Relaxed structures from a DFT study of an adlayer of EtCp on Si-terminated CoSi2(111)

They can include metastable forms and reference structures, such as a clean host or a free molecule. Learned potentials proposed many of the starting structures, and made any amorphous part.

A slab (C14Co36H18Si72), relaxed in rev-vdW-DF2 with the first 54 atoms held:
140
Lattice="11.3475 0 0 -5.6737 9.8272 0 0 0 32.5" pbc="T T F"
Si 0 2.184 6
Si 3.783 2.184 6
Si 7.565 2.184 6
Si -1.891 5.46 6
Si 1.891 5.46 6
Si 5.674 5.46 6
Si -3.782 8.735 6
Si 0 8.735 6
Si 3.783 8.735 6
Co 1.891 1.092 6.772
Co 5.674 1.092 6.772
Co 9.456 1.092 6.772
Co 0 4.368 6.772
Co 3.783 4.368 6.772
Co 7.565 4.368 6.772
Co -1.891 7.643 6.772
Co 1.891 7.643 6.772
Co 5.674 7.643 6.772
Si 0 0 7.544
Si 3.783 0 7.544
Si 7.565 0 7.544
Si -1.891 3.276 7.544
Si 1.891 3.276 7.544
Si 5.674 3.276 7.544
Si -3.783 6.552 7.544
Si 0 6.552 7.544
Si 3.783 6.552 7.544
Si 1.891 1.092 9.088
Si 5.674 1.092 9.088
Si 9.456 1.092 9.088
Si 0 4.368 9.088
Si 3.783 4.368 9.088
Si 7.565 4.368 9.088
Si -1.891 7.643 9.088
Si 1.891 7.643 9.088
Si 5.674 7.643 9.088
Co 0 0 9.861
Co 3.783 0 9.861
Co 7.565 0 9.861
Co -1.891 3.276 9.861
Co 1.891 3.276 9.861
Co 5.674 3.276 9.861
Co -3.783 6.552 9.861
Co 0 6.552 9.861
Co 3.783 6.552 9.861
Si 0 2.184 10.633
Si 3.783 2.184 10.633
Si 7.565 2.184 10.633
Si -1.891 5.46 10.633
Si 1.891 5.46 10.633
Si 5.674 5.46 10.633
Si -3.782 8.735 10.633
Si 0 8.735 10.633
Si 3.783 8.735 10.633
Si -1.864 3.282 12.198
Si 1.912 3.255 12.185
Si 5.711 3.255 12.18
Si -3.753 6.548 12.177
Si 0.021 6.54 12.185
Si 3.807 6.551 12.185
Si -5.644 9.813 12.181
Si -1.873 9.814 12.186
Si 1.896 9.801 12.181
Co 0.022 2.174 12.945
Co 3.813 2.178 12.92
Co 7.594 2.16 12.939
Co 1.917 5.441 12.916
Co 5.7 5.443 12.919
Co -1.869 5.481 12.989
Co -3.743 8.717 12.99
Co -0.013 8.709 12.972
Co 3.797 8.734 12.957
Si 5.686 7.632 13.642
Si 1.911 1.086 13.685
Si 5.693 1.079 13.69
Si 9.48 1.083 13.709
Si 0.02 4.361 13.696
Si 3.798 4.361 13.683
Si 7.579 4.353 13.664
Si 1.902 7.633 13.676
Si -1.884 7.642 13.817
Si 3.806 2.202 15.207
Si 1.928 5.436 15.212
Si 5.661 5.429 15.217
Si 7.581 2.14 15.253
Si 0.016 2.165 15.263
Si -1.899 5.521 15.307
Si -3.739 8.704 15.319
Si -0.024 8.708 15.29
Si 3.78 8.792 15.301
Co 7.563 4.339 15.939
Co 5.672 7.622 15.896
Co 1.91 1.099 15.971
Co 5.701 1.075 15.99
Co 0.016 4.379 15.997
Co 3.792 4.356 16.007
Co 1.886 7.626 15.952
Co 9.468 1.148 16.087
Co -1.902 7.651 16.338
Si 3.8 0.129 16.618
Si -1.88 3.334 16.556
Si 5.674 3.26 16.648
Si 0.069 6.527 16.647
Si 3.781 6.556 16.612
Si 1.901 3.276 16.668
Si 7.445 6.477 16.719
Si -5.628 9.788 16.713
Si 1.872 9.776 16.772
C 9.491 1.139 18.185
C -2.681 7.782 18.317
C 10.727 0.292 18.532
H -2.986 8.812 18.521
C 8.267 0.304 18.579
C -1.343 7.299 18.561
H 9.512 2.115 18.696
C -3.624 6.669 18.667
H -0.53 7.99 18.796
H 7.727 3.687 18.975
H 1.593 7.517 19.03
H 0.167 0.831 19.085
H 7.488 0.844 19.143
H 6.769 6.921 19.14
C -1.471 5.982 19.18
C 4.499 8.926 19.215
C -2.789 5.616 19.265
C 3.143 8.925 19.259
H -0.627 5.369 19.5
H 5.127 8.135 19.626
H 3.559 6.143 19.714
C 8.005 4.345 19.823
C 2.252 7.878 19.845
H 5.923 4.939 20.114
H 8.798 3.821 20.382
C 2.965 6.682 20.469
H 1.579 8.355 20.584
C 6.763 4.537 20.7
H 2.238 5.971 20.887
H 6.437 3.576 21.122
H 3.642 6.99 21.281
H 6.962 5.228 21.534

A slab (C14Co36H18Si72), relaxed in rev-vdW-DF2 with the first 54 atoms held:
140
Lattice="11.3475 0 0 -5.6737 9.8272 0 0 0 32.5" pbc="T T F"
Si 0 2.184 6
Si 3.783 2.184 6
Si 7.565 2.184 6
Si -1.891 5.46 6
Si 1.891 5.46 6
Si 5.674 5.46 6
Si -3.782 8.735 6
Si 0 8.735 6
Si 3.783 8.735 6
Co 1.891 1.092 6.772
Co 5.674 1.092 6.772
Co 9.456 1.092 6.772
Co 0 4.368 6.772
Co 3.783 4.368 6.772
Co 7.565 4.368 6.772
Co -1.891 7.643 6.772
Co 1.891 7.643 6.772
Co 5.674 7.643 6.772
Si 0 0 7.544
Si 3.783 0 7.544
Si 7.565 0 7.544
Si -1.891 3.276 7.544
Si 1.891 3.276 7.544
Si 5.674 3.276 7.544
Si -3.783 6.552 7.544
Si 0 6.552 7.544
Si 3.783 6.552 7.544
Si 1.891 1.092 9.088
Si 5.674 1.092 9.088
Si 9.456 1.092 9.088
Si 0 4.368 9.088
Si 3.783 4.368 9.088
Si 7.565 4.368 9.088
Si -1.891 7.643 9.088
Si 1.891 7.643 9.088
Si 5.674 7.643 9.088
Co 0 0 9.861
Co 3.783 0 9.861
Co 7.565 0 9.861
Co -1.891 3.276 9.861
Co 1.891 3.276 9.861
Co 5.674 3.276 9.861
Co -3.783 6.552 9.861
Co 0 6.552 9.861
Co 3.783 6.552 9.861
Si 0 2.184 10.633
Si 3.783 2.184 10.633
Si 7.565 2.184 10.633
Si -1.891 5.46 10.633
Si 1.891 5.46 10.633
Si 5.674 5.46 10.633
Si -3.782 8.735 10.633
Si 0 8.735 10.633
Si 3.783 8.735 10.633
Si 1.909 3.248 12.189
Si 5.709 3.25 12.188
Si -1.864 3.26 12.197
Si -3.752 6.541 12.178
Si 0.02 6.539 12.174
Si 3.811 6.548 12.192
Si -5.647 9.804 12.179
Si -1.865 9.805 12.187
Si 1.917 9.806 12.179
Co 0.021 2.156 12.948
Co 3.805 2.17 12.928
Co 7.592 2.16 12.95
Co 1.916 5.437 12.926
Co 5.696 5.439 12.931
Co -1.87 5.45 12.97
Co -3.756 8.72 12.959
Co 0.02 8.72 12.955
Co 3.808 8.729 12.972
Si 1.907 1.073 13.698
Si 5.691 1.074 13.691
Si 9.474 1.079 13.726
Si 0.019 4.352 13.666
Si 3.801 4.356 13.69
Si 7.581 4.354 13.674
Si -1.873 7.638 13.725
Si 1.905 7.629 13.657
Si 5.696 7.629 13.674
Si 3.797 2.193 15.219
Si 1.923 5.433 15.233
Si 5.678 5.449 15.242
Si 0.01 2.132 15.27
Si 7.579 2.148 15.267
Si -1.871 5.54 15.297
Si -3.749 8.71 15.291
Si 0.002 8.706 15.282
Si 3.802 8.79 15.322
Co 0.023 4.346 15.942
Co 1.905 7.617 15.919
Co 5.691 7.637 15.947
Co 1.907 1.087 15.998
Co 5.682 1.089 15.986
Co 3.799 4.356 16.01
Co 7.57 4.36 15.956
Co 9.457 1.139 16.116
Co -1.872 7.694 16.109
Si -1.879 3.343 16.54
Si 3.798 0.069 16.622
Si 1.902 3.273 16.641
Si 5.682 3.269 16.641
Si 3.792 6.555 16.607
Si 0.063 6.505 16.73
Si 7.528 6.517 16.734
Si 1.846 9.775 16.739
Si -5.628 9.803 16.796
C 9.376 1.088 18.207
C -1.839 7.697 18.204
C 8.17 0.205 18.567
C 10.649 0.322 18.616
C -0.625 6.833 18.556
C -3.074 6.876 18.557
H 9.326 2.073 18.701
H -1.815 8.67 18.724
H 7.593 3.918 18.944
H 0.533 2.056 18.969
H 2.082 0.08 19.14
H 0.167 7.346 19.125
H -3.862 7.423 19.094
H 7.377 0.694 19.156
C -1.203 5.634 19.204
C -2.564 5.654 19.227
C 3.099 8.825 19.177
C 4.45 8.88 19.189
C 0.233 1.144 19.517
H 2.509 7.977 19.532
H -0.591 4.822 19.605
H 5.096 8.079 19.554
H 5.964 5.627 19.663
C 7.882 4.591 19.777
C 1.476 0.407 19.999
H -0.366 1.481 20.385
C 6.596 5.126 20.414
H 8.447 3.974 20.495
H 2.107 1.064 20.616
H -4.455 9.35 20.603
H 6.003 4.304 20.84
H 6.811 5.846 21.219

A slab (C21Co36H27Si72), relaxed in rev-vdW-DF2 with the first 54 atoms held:
156
Lattice="11.3475 0 0 -5.6737 9.8272 0 0 0 32.5" pbc="T T F"
Si 0 2.184 6
Si 3.783 2.184 6
Si 7.565 2.184 6
Si -1.891 5.46 6
Si 1.891 5.46 6
Si 5.674 5.46 6
Si -3.782 8.735 6
Si 0 8.735 6
Si 3.783 8.735 6
Co 1.891 1.092 6.772
Co 5.674 1.092 6.772
Co 9.456 1.092 6.772
Co 0 4.368 6.772
Co 3.783 4.368 6.772
Co 7.565 4.368 6.772
Co -1.891 7.643 6.772
Co 1.891 7.643 6.772
Co 5.674 7.643 6.772
Si 0 0 7.544
Si 3.783 0 7.544
Si 7.565 0 7.544
Si -1.891 3.276 7.544
Si 1.891 3.276 7.544
Si 5.674 3.276 7.544
Si -3.783 6.552 7.544
Si 0 6.552 7.544
Si 3.783 6.552 7.544
Si 1.891 1.092 9.088
Si 5.674 1.092 9.088
Si 9.456 1.092 9.088
Si 0 4.368 9.088
Si 3.783 4.368 9.088
Si 7.565 4.368 9.088
Si -1.891 7.643 9.088
Si 1.891 7.643 9.088
Si 5.674 7.643 9.088
Co 0 0 9.861
Co 3.783 0 9.861
Co 7.565 0 9.861
Co -1.891 3.276 9.861
Co 1.891 3.276 9.861
Co 5.674 3.276 9.861
Co -3.783 6.552 9.861
Co 0 6.552 9.861
Co 3.783 6.552 9.861
Si 0 2.184 10.633
Si 3.783 2.184 10.633
Si 7.565 2.184 10.633
Si -1.891 5.46 10.633
Si 1.891 5.46 10.633
Si 5.674 5.46 10.633
Si -3.782 8.735 10.633
Si 0 8.735 10.633
Si 3.783 8.735 10.633
Si 3.81 0.012 12.18
Si -1.863 3.263 12.172
Si 1.909 3.262 12.19
Si 5.702 3.265 12.184
Si 0.033 6.535 12.178
Si 3.805 6.543 12.179
Si 7.574 6.531 12.193
Si -5.639 9.81 12.169
Si 1.917 9.812 12.186
Co 0.017 2.159 12.947
Co 7.591 2.174 12.929
Co -1.871 5.448 12.944
Co -3.745 8.727 12.942
Co 0.018 8.729 12.946
Co 3.815 8.727 12.936
Co 3.806 2.212 12.967
Co 1.933 5.438 12.977
Co 5.663 5.436 12.979
Si 1.91 1.084 13.677
Si 5.689 1.088 13.678
Si 9.467 1.084 13.692
Si 0.015 4.353 13.651
Si 7.58 4.359 13.669
Si -1.867 7.633 13.699
Si 1.912 7.641 13.654
Si 5.699 7.648 13.669
Si 3.792 4.365 13.809
Si 7.618 2.181 15.229
Si -0.047 2.122 15.262
Si 3.806 2.214 15.275
Si -1.866 5.468 15.266
Si 1.96 5.457 15.304
Si 5.611 5.466 15.296
Si -3.707 8.739 15.268
Si -0.038 8.69 15.273
Si 3.838 8.779 15.25
Co 0.017 4.362 15.91
Co 1.943 7.654 15.914
Co 5.715 7.683 15.945
Co 1.939 1.081 15.962
Co 5.691 1.096 15.965
Co 7.546 4.371 15.951
Co 9.42 1.077 16.07
Co -1.894 7.599 16.07
Co 3.775 4.375 16.322
Si 1.786 3.202 16.549
Si 5.725 3.234 16.616
Si 7.526 6.53 16.553
Si 1.852 9.791 16.559
Si -1.893 3.344 16.707
Si 0.089 6.527 16.713
Si 0.075 0.014 16.784
Si 3.821 0.035 16.773
Si 3.823 6.698 16.779
C 9.326 1.078 18.146
C -1.867 7.49 18.145
C 3.267 4.957 18.289
C 9.372 2.572 18.514
C 4.282 3.942 18.487
H 2.201 4.775 18.458
C -0.518 6.869 18.544
C 10.676 0.484 18.571
H -2.704 6.962 18.63
C -1.808 8.961 18.555
H 8.488 0.569 18.655
H 4.013 2.897 18.67
C 3.853 6.269 18.725
H 8.464 2.959 19.005
H 5.792 1.294 19.115
H -0.586 5.913 19.089
H -2.695 9.311 19.104
H 4.927 9.365 19.132
H 2.096 1.302 19.157
C 5.396 4.593 19.178
H 6.453 7.601 19.17
C 0.012 1.579 19.317
C -0.72 2.721 19.281
C 5.156 5.932 19.325
H 3.209 6.982 19.254
C 0.181 7.957 19.272
C -0.528 9.114 19.299
H 6.297 4.072 19.501
H -0.415 3.667 19.734
H 1.161 7.821 19.734
C 5.531 0.587 19.931
C 1.345 1.393 19.967
C 6.049 6.944 19.967
H 7.833 5.698 20.179
H 4.636 1.022 20.415
H 1.85 3.472 20.411
H 7.597 0.127 20.484
H 1.354 0.419 20.493
H 5.434 7.605 20.606
C 7.192 6.353 20.79
C 6.674 0.514 20.941
C 1.763 2.504 20.928
H -3.518 7.148 21.204
H 6.901 1.512 21.346
H 2.743 2.285 21.378
H 6.806 5.752 21.627
H 1.033 2.621 21.743
H 0.744 9.681 21.783

A slab (C21Co36H27Si72), relaxed in rev-vdW-DF2 with the first 54 atoms held:
156
Lattice="11.3475 0 0 -5.6737 9.8272 0 0 0 32.5" pbc="T T F"
Si 0 2.184 6
Si 3.783 2.184 6
Si 7.565 2.184 6
Si -1.891 5.46 6
Si 1.891 5.46 6
Si 5.674 5.46 6
Si -3.782 8.735 6
Si 0 8.735 6
Si 3.783 8.735 6
Co 1.891 1.092 6.772
Co 5.674 1.092 6.772
Co 9.456 1.092 6.772
Co 0 4.368 6.772
Co 3.783 4.368 6.772
Co 7.565 4.368 6.772
Co -1.891 7.643 6.772
Co 1.891 7.643 6.772
Co 5.674 7.643 6.772
Si 0 0 7.544
Si 3.783 0 7.544
Si 7.565 0 7.544
Si -1.891 3.276 7.544
Si 1.891 3.276 7.544
Si 5.674 3.276 7.544
Si -3.783 6.552 7.544
Si 0 6.552 7.544
Si 3.783 6.552 7.544
Si 1.891 1.092 9.088
Si 5.674 1.092 9.088
Si 9.456 1.092 9.088
Si 0 4.368 9.088
Si 3.783 4.368 9.088
Si 7.565 4.368 9.088
Si -1.891 7.643 9.088
Si 1.891 7.643 9.088
Si 5.674 7.643 9.088
Co 0 0 9.861
Co 3.783 0 9.861
Co 7.565 0 9.861
Co -1.891 3.276 9.861
Co 1.891 3.276 9.861
Co 5.674 3.276 9.861
Co -3.783 6.552 9.861
Co 0 6.552 9.861
Co 3.783 6.552 9.861
Si 0 2.184 10.633
Si 3.783 2.184 10.633
Si 7.565 2.184 10.633
Si -1.891 5.46 10.633
Si 1.891 5.46 10.633
Si 5.674 5.46 10.633
Si -3.782 8.735 10.633
Si 0 8.735 10.633
Si 3.783 8.735 10.633
Si 7.572 0.015 12.184
Si -1.868 3.26 12.172
Si 1.899 3.291 12.184
Si 5.661 3.26 12.178
Si -0.013 6.535 12.178
Si 3.805 6.536 12.172
Si -3.775 6.566 12.184
Si -1.868 9.811 12.172
Si 5.661 9.811 12.178
Co 0.028 2.167 12.951
Co 3.76 2.156 12.953
Co 7.57 2.21 12.953
Co -1.913 5.432 12.953
Co 5.701 5.443 12.951
Co 1.897 5.486 12.953
Co 0.028 8.719 12.951
Co 3.76 8.707 12.953
Co -3.777 8.762 12.953
Si 5.677 1.089 13.668
Si 9.46 1.084 13.659
Si 0.003 4.365 13.668
Si 3.786 4.36 13.659
Si -1.888 7.635 13.659
Si 5.677 7.641 13.668
Si 1.892 1.086 13.774
Si 7.566 4.362 13.774
Si 1.892 7.637 13.774
Si 0.033 2.15 15.251
Si 3.732 2.118 15.258
Si 7.585 2.24 15.26
Si -1.942 5.394 15.258
Si 5.706 5.426 15.252
Si 1.911 5.516 15.26
Si 0.033 8.701 15.251
Si 3.732 8.669 15.258
Si -3.763 8.791 15.26
Co 5.662 1.085 15.947
Co 9.469 1.06 15.928
Co 3.795 4.335 15.928
Co -0.011 4.36 15.947
Co -1.878 7.611 15.927
Co 5.662 7.636 15.947
Co 1.899 1.089 16.294
Co 7.573 4.365 16.294
Co 1.899 7.641 16.294
Si 7.559 0.114 16.553
Si 5.615 3.23 16.608
Si 1.886 3.389 16.553
Si -0.059 6.506 16.607
Si -3.788 6.665 16.553
Si 5.615 9.781 16.608
Si -1.786 3.185 16.759
Si 3.887 6.461 16.76
Si -1.786 9.736 16.759
C 2.567 1.261 18.244
C 8.24 4.537 18.244
C 2.566 7.813 18.244
C 1.215 0.75 18.442
C 6.888 4.026 18.442
C 1.214 7.303 18.442
H 2.833 2.291 18.489
H -2.842 5.568 18.489
H 2.833 8.844 18.489
C 3.522 0.186 18.689
H 0.403 1.448 18.677
C 9.195 3.463 18.689
H 6.076 4.723 18.677
C 3.521 6.738 18.689
H 0.402 8.001 18.676
H 4.44 0.491 19.207
C 7.033 2.755 19.164
H -1.234 3.768 19.207
C 1.358 6.032 19.164
H 4.439 7.043 19.208
C -4.314 9.306 19.164
H 9.471 0.643 19.254
C 8.352 2.438 19.328
H 3.795 3.919 19.253
C 2.677 5.713 19.328
H -1.878 7.194 19.253
C -2.995 8.988 19.328
H 6.19 2.146 19.49
H 0.514 5.423 19.489
H 6.189 8.697 19.489
C 8.935 1.246 20.016
C 3.258 4.521 20.015
C -2.413 7.797 20.015
H 7.134 0.017 20.097
H 1.456 3.293 20.092
H 7.132 6.568 20.095
H 9.726 1.593 20.709
H 4.048 4.866 20.71
H -1.623 8.142 20.709
C 7.926 0.384 20.769
C 2.247 3.659 20.766
C -3.424 6.934 20.767
H 2.732 2.779 21.214
H -2.938 6.055 21.216
H 2.738 9.333 21.218
H 7.442 0.957 21.574
H 1.763 4.231 21.571
H -3.908 7.507 21.573

A slab (C21Co36H27Si72), relaxed in rev-vdW-DF2 with the first 54 atoms held:
156
Lattice="11.3475 0 0 -5.6737 9.8272 0 0 0 32.5" pbc="T T F"
Si 0 2.184 6
Si 3.783 2.184 6
Si 7.565 2.184 6
Si -1.891 5.46 6
Si 1.891 5.46 6
Si 5.674 5.46 6
Si -3.782 8.735 6
Si 0 8.735 6
Si 3.783 8.735 6
Co 1.891 1.092 6.772
Co 5.674 1.092 6.772
Co 9.456 1.092 6.772
Co 0 4.368 6.772
Co 3.783 4.368 6.772
Co 7.565 4.368 6.772
Co -1.891 7.643 6.772
Co 1.891 7.643 6.772
Co 5.674 7.643 6.772
Si 0 0 7.544
Si 3.783 0 7.544
Si 7.565 0 7.544
Si -1.891 3.276 7.544
Si 1.891 3.276 7.544
Si 5.674 3.276 7.544
Si -3.783 6.552 7.544
Si 0 6.552 7.544
Si 3.783 6.552 7.544
Si 1.891 1.092 9.088
Si 5.674 1.092 9.088
Si 9.456 1.092 9.088
Si 0 4.368 9.088
Si 3.783 4.368 9.088
Si 7.565 4.368 9.088
Si -1.891 7.643 9.088
Si 1.891 7.643 9.088
Si 5.674 7.643 9.088
Co 0 0 9.861
Co 3.783 0 9.861
Co 7.565 0 9.861
Co -1.891 3.276 9.861
Co 1.891 3.276 9.861
Co 5.674 3.276 9.861
Co -3.783 6.552 9.861
Co 0 6.552 9.861
Co 3.783 6.552 9.861
Si 0 2.184 10.633
Si 3.783 2.184 10.633
Si 7.565 2.184 10.633
Si -1.891 5.46 10.633
Si 1.891 5.46 10.633
Si 5.674 5.46 10.633
Si -3.782 8.735 10.633
Si 0 8.735 10.633
Si 3.783 8.735 10.633
Si 3.805 0.018 12.187
Si -1.875 3.283 12.177
Si 1.902 3.266 12.183
Si 5.693 3.269 12.178
Si 0.025 6.537 12.178
Si 3.797 6.55 12.168
Si 7.566 6.529 12.187
Si -5.631 9.806 12.171
Si 1.895 9.81 12.187
Co 0.011 2.16 12.933
Co 7.579 2.177 12.928
Co 3.81 8.734 12.926
Co 3.799 2.212 12.951
Co 1.926 5.442 12.962
Co 5.655 5.438 12.968
Co -1.88 5.482 12.984
Co -3.724 8.711 12.961
Co -0.012 8.72 12.967
Si 0.014 4.353 13.641
Si 1.911 7.64 13.649
Si 1.902 1.087 13.678
Si 5.682 1.094 13.69
Si 9.461 1.091 13.681
Si 7.57 4.363 13.669
Si 5.69 7.644 13.653
Si 3.787 4.367 13.784
Si -1.867 7.637 13.806
Si -0.061 2.137 15.248
Si 3.795 2.237 15.243
Si 7.606 2.19 15.226
Si 3.825 8.789 15.232
Si -1.87 5.513 15.312
Si 1.968 5.463 15.278
Si 5.604 5.469 15.279
Si -3.71 8.733 15.27
Si -0.017 8.695 15.284
Co 0.018 4.377 15.89
Co 7.548 4.382 15.946
Co 1.944 7.666 15.908
Co 5.707 7.699 15.924
Co 1.92 1.088 15.967
Co 5.676 1.102 15.989
Co 9.407 1.084 16.052
Co 3.768 4.378 16.3
Co -1.858 7.646 16.347
Si 3.788 0.08 16.638
Si 1.775 3.213 16.553
Si 5.722 3.249 16.622
Si 7.47 6.525 16.56
Si 1.854 9.804 16.587
Si -1.88 3.347 16.701
Si 0.148 6.495 16.719
Si 0.059 0.02 16.764
Si 3.824 6.706 16.768
C 9.284 1.063 18.123
C 3.292 4.94 18.261
C -1.593 6.891 18.309
C 4.322 3.928 18.446
C 10.615 0.423 18.541
C 9.38 2.555 18.504
H 2.236 4.74 18.469
H -2.332 6.101 18.474
H 4.041 2.889 18.647
C -1.85 8.283 18.589
H 8.436 0.582 18.651
C 3.869 6.254 18.709
C -0.159 6.62 18.664
H -2.857 8.649 18.809
H 5.207 1.094 18.973
H 8.484 2.959 19.004
H 0.085 5.666 19.147
H 4.838 9.286 19.066
H 2.026 0.996 19.2
C 5.424 4.586 19.156
H 3.218 6.953 19.25
H 6.482 7.576 19.173
C -0.026 1.476 19.322
C -0.713 2.646 19.287
C 5.17 5.921 19.314
C 0.306 7.862 19.289
C -0.662 8.827 19.262
H 6.327 4.069 19.481
H 1.307 7.992 19.699
C 5.095 0.387 19.818
H -0.385 3.571 19.765
C 1.282 1.213 19.994
C 6.048 6.936 19.97
H 4.127 0.634 20.289
H 1.967 3.262 20.304
H 7.821 5.691 20.262
H 7.214 0.468 20.352
H 1.198 0.278 20.582
H 5.417 7.612 20.576
C 6.227 0.616 20.817
C 7.161 6.355 20.84
C 1.788 2.345 20.885
H 6.197 1.646 21.203
H -3.56 7.155 21.261
H 2.737 2.075 21.372
H 1.061 2.584 21.676
H 6.745 5.769 21.672
H 0.48 9.754 21.672

A slab (C21Co36H27Si72), relaxed in rev-vdW-DF2 with the first 54 atoms held:
156
Lattice="11.3475 0 0 -5.6737 9.8272 0 0 0 32.5" pbc="T T F"
Si 0 2.184 6
Si 3.783 2.184 6
Si 7.565 2.184 6
Si -1.891 5.46 6
Si 1.891 5.46 6
Si 5.674 5.46 6
Si -3.782 8.735 6
Si 0 8.735 6
Si 3.783 8.735 6
Co 1.891 1.092 6.772
Co 5.674 1.092 6.772
Co 9.456 1.092 6.772
Co 0 4.368 6.772
Co 3.783 4.368 6.772
Co 7.565 4.368 6.772
Co -1.891 7.643 6.772
Co 1.891 7.643 6.772
Co 5.674 7.643 6.772
Si 0 0 7.544
Si 3.783 0 7.544
Si 7.565 0 7.544
Si -1.891 3.276 7.544
Si 1.891 3.276 7.544
Si 5.674 3.276 7.544
Si -3.783 6.552 7.544
Si 0 6.552 7.544
Si 3.783 6.552 7.544
Si 1.891 1.092 9.088
Si 5.674 1.092 9.088
Si 9.456 1.092 9.088
Si 0 4.368 9.088
Si 3.783 4.368 9.088
Si 7.565 4.368 9.088
Si -1.891 7.643 9.088
Si 1.891 7.643 9.088
Si 5.674 7.643 9.088
Co 0 0 9.861
Co 3.783 0 9.861
Co 7.565 0 9.861
Co -1.891 3.276 9.861
Co 1.891 3.276 9.861
Co 5.674 3.276 9.861
Co -3.783 6.552 9.861
Co 0 6.552 9.861
Co 3.783 6.552 9.861
Si 0 2.184 10.633
Si 3.783 2.184 10.633
Si 7.565 2.184 10.633
Si -1.891 5.46 10.633
Si 1.891 5.46 10.633
Si 5.674 5.46 10.633
Si -3.782 8.735 10.633
Si 0 8.735 10.633
Si 3.783 8.735 10.633
Si 7.573 0.016 12.184
Si -1.868 3.26 12.172
Si 1.898 3.29 12.184
Si 5.661 3.259 12.178
Si -0.012 6.536 12.179
Si 3.805 6.536 12.172
Si -3.774 6.567 12.183
Si -1.865 9.811 12.172
Si 5.661 9.812 12.178
Co 5.702 5.443 12.948
Co 0.027 2.168 12.951
Co 3.76 2.155 12.955
Co 7.571 2.212 12.955
Co -1.913 5.432 12.953
Co 1.897 5.485 12.954
Co 0.03 8.719 12.953
Co 3.76 8.708 12.954
Co -3.775 8.763 12.953
Si 5.678 1.09 13.668
Si 9.46 1.084 13.66
Si 0.003 4.365 13.67
Si 3.787 4.36 13.655
Si -1.886 7.636 13.658
Si 5.678 7.642 13.662
Si 1.89 1.088 13.773
Si 7.567 4.363 13.774
Si 1.893 7.636 13.775
Si 5.708 5.428 15.248
Si 3.73 2.117 15.261
Si 0.029 2.151 15.254
Si 7.587 2.243 15.263
Si -1.939 5.396 15.258
Si 1.911 5.514 15.26
Si 0.038 8.704 15.256
Si 3.731 8.671 15.259
Si -3.759 8.797 15.259
Co 5.665 1.089 15.946
Co 9.468 1.06 15.93
Co 3.795 4.336 15.921
Co -0.011 4.36 15.949
Co -1.874 7.617 15.927
Co 5.668 7.64 15.937
Co 1.892 1.095 16.301
Co 7.573 4.373 16.296
Co 1.902 7.637 16.301
Si -3.783 6.669 16.548
Si 7.559 0.112 16.558
Si 5.617 3.235 16.602
Si 1.889 3.386 16.556
Si -0.058 6.505 16.608
Si 5.614 9.78 16.608
Si 3.895 6.464 16.746
Si -1.789 3.188 16.764
Si -1.786 9.745 16.756
C 2.507 1.276 18.261
C 8.224 4.557 18.251
C 2.575 7.803 18.251
C 1.174 0.7 18.44
C 6.874 4.039 18.438
H -2.869 5.586 18.515
C 1.235 7.264 18.453
H 2.822 8.836 18.504
H 2.711 2.305 18.567
C 3.506 0.229 18.68
H 0.344 1.368 18.701
C 9.18 3.48 18.691
H 6.06 4.736 18.666
C 3.555 6.744 18.678
H 0.415 7.945 18.704
C -4.298 9.25 19.141
H 4.415 0.566 19.192
C 7.018 2.768 19.161
H -1.25 3.782 19.212
H 3.912 3.929 19.22
C 1.412 5.986 19.154
H 4.474 7.068 19.178
H -1.751 7.252 19.21
H 9.456 0.658 19.252
C 8.336 2.452 19.327
C 2.738 5.693 19.308
C -2.969 8.985 19.302
H 6.239 8.587 19.448
H 6.174 2.157 19.482
H 0.59 5.341 19.471
C 8.916 1.258 20.013
C 3.333 4.496 19.975
C -2.358 7.792 19.963
H 7.119 0.026 20.063
H 2.527 3.828 20.323
H -3.156 7.1 20.281
C 7.899 0.391 20.75
H 9.699 1.601 20.715
H 5.102 5.475 20.824
H -0.638 8.805 20.867
C 4.257 4.849 21.15
C -1.468 8.147 21.162
H 2.706 9.338 21.202
H 7.401 0.959 21.55
H 4.678 3.938 21.601
H -1.029 7.239 21.602
H 3.711 5.4 21.929
H -2.046 8.664 21.942
